Relaxed structures from a DFT study of a single Ru adatom on Co(0001) with a quarter monolayer of C

They can include metastable forms and reference structures, such as a clean host or a free molecule. Learned potentials proposed many of the starting structures, and made any amorphous part.

A clean slab (C4Co64, net moment 108.6 μB), relaxed in r2SCAN+rVV10 with the first 32 atoms held:
68
Lattice="9.8556 0 0 4.9278 8.5352 0 0 0 22.8" pbc="T T F"
Co 0 0 2
Co 2.464 0 2
Co 4.928 0 2
Co 7.392 0 2
Co 1.232 2.134 2
Co 3.696 2.134 2
Co 6.16 2.134 2
Co 8.624 2.134 2
Co 2.464 4.268 2
Co 4.928 4.268 2
Co 7.392 4.268 2
Co 9.856 4.268 2
Co 3.696 6.401 2
Co 6.16 6.401 2
Co 8.624 6.401 2
Co 11.088 6.401 2
Co 2.464 1.423 4.003
Co 4.928 1.423 4.003
Co 7.392 1.423 4.003
Co 9.856 1.423 4.003
Co 3.696 3.556 4.003
Co 6.16 3.556 4.003
Co 8.624 3.556 4.003
Co 11.088 3.556 4.003
Co 4.928 5.69 4.003
Co 7.392 5.69 4.003
Co 9.856 5.69 4.003
Co 12.319 5.69 4.003
Co 6.16 7.824 4.003
Co 8.624 7.824 4.003
Co 11.088 7.824 4.003
Co 13.551 7.824 4.003
Co 0 0 6.059
Co 2.464 0.009 6.053
Co 4.928 0 6.059
Co 7.392 0.009 6.053
Co 1.24 2.129 6.053
Co 3.688 2.129 6.053
Co 6.168 2.129 6.053
Co 8.616 2.129 6.053
Co 2.464 4.268 6.059
Co 4.928 4.277 6.053
Co 7.392 4.268 6.059
Co 9.856 4.277 6.053
Co 3.704 6.397 6.053
Co 6.152 6.397 6.053
Co 8.631 6.397 6.053
Co 11.08 6.397 6.053
Co 2.464 1.423 7.948
Co 7.392 1.423 7.948
Co 4.928 5.69 7.948
Co 9.856 5.69 7.948
Co 4.928 1.467 8.031
Co 9.856 1.467 8.031
Co 3.734 3.534 8.031
Co 6.122 3.534 8.031
Co 8.662 3.534 8.031
Co 11.049 3.534 8.031
Co 7.392 5.734 8.031
Co 12.32 5.734 8.031
Co 6.198 7.802 8.031
Co 8.585 7.802 8.031
Co 11.126 7.802 8.031
Co 13.513 7.802 8.031
C 0 0 9.024
C 4.928 0 9.024
C 2.464 4.268 9.024
C 7.392 4.268 9.024

A clean slab (C4Co64, net moment 103.4 μB), relaxed in RPBE with the first 32 atoms held:
68
Lattice="10.0624 0 0 5.0312 8.7143 0 0 0 23.2783" pbc="T T F"
Co 0 0 2.042
Co 2.516 0 2.042
Co 5.031 0 2.042
Co 7.547 0 2.042
Co 1.258 2.179 2.042
Co 3.773 2.179 2.042
Co 6.289 2.179 2.042
Co 8.805 2.179 2.042
Co 2.516 4.357 2.042
Co 5.031 4.357 2.042
Co 7.547 4.357 2.042
Co 10.062 4.357 2.042
Co 3.773 6.536 2.042
Co 6.289 6.536 2.042
Co 8.805 6.536 2.042
Co 11.32 6.536 2.042
Co 2.516 1.452 4.087
Co 5.031 1.452 4.087
Co 7.547 1.452 4.087
Co 10.062 1.452 4.087
Co 3.773 3.631 4.087
Co 6.289 3.631 4.087
Co 8.805 3.631 4.087
Co 11.32 3.631 4.087
Co 5.031 5.809 4.087
Co 7.547 5.809 4.087
Co 10.062 5.809 4.087
Co 12.578 5.809 4.087
Co 6.289 7.988 4.087
Co 8.805 7.988 4.087
Co 11.32 7.988 4.087
Co 13.836 7.988 4.087
Co 0 0 6.146
Co 5.031 0 6.146
Co 2.516 4.357 6.146
Co 7.547 4.357 6.146
Co 2.516 0.009 6.158
Co 7.547 0.009 6.158
Co 1.266 2.174 6.158
Co 3.766 2.174 6.158
Co 6.297 2.174 6.158
Co 8.797 2.174 6.158
Co 5.031 4.366 6.158
Co 10.062 4.366 6.158
Co 3.781 6.531 6.158
Co 6.281 6.531 6.158
Co 8.812 6.531 6.158
Co 11.313 6.531 6.158
Co 2.516 1.452 8.109
Co 7.547 1.452 8.109
Co 5.031 5.809 8.109
Co 10.062 5.809 8.109
Co 5.031 1.502 8.166
Co 10.062 1.502 8.166
Co 3.816 3.606 8.166
Co 6.246 3.606 8.166
Co 8.848 3.606 8.166
Co 11.277 3.606 8.166
Co 7.547 5.859 8.166
Co 12.578 5.859 8.166
Co 6.332 7.963 8.166
Co 8.762 7.963 8.166
Co 11.363 7.963 8.166
Co 13.793 7.963 8.166
C 0 0 9.129
C 5.031 0 9.129
C 2.516 4.357 9.129
C 7.547 4.357 9.129
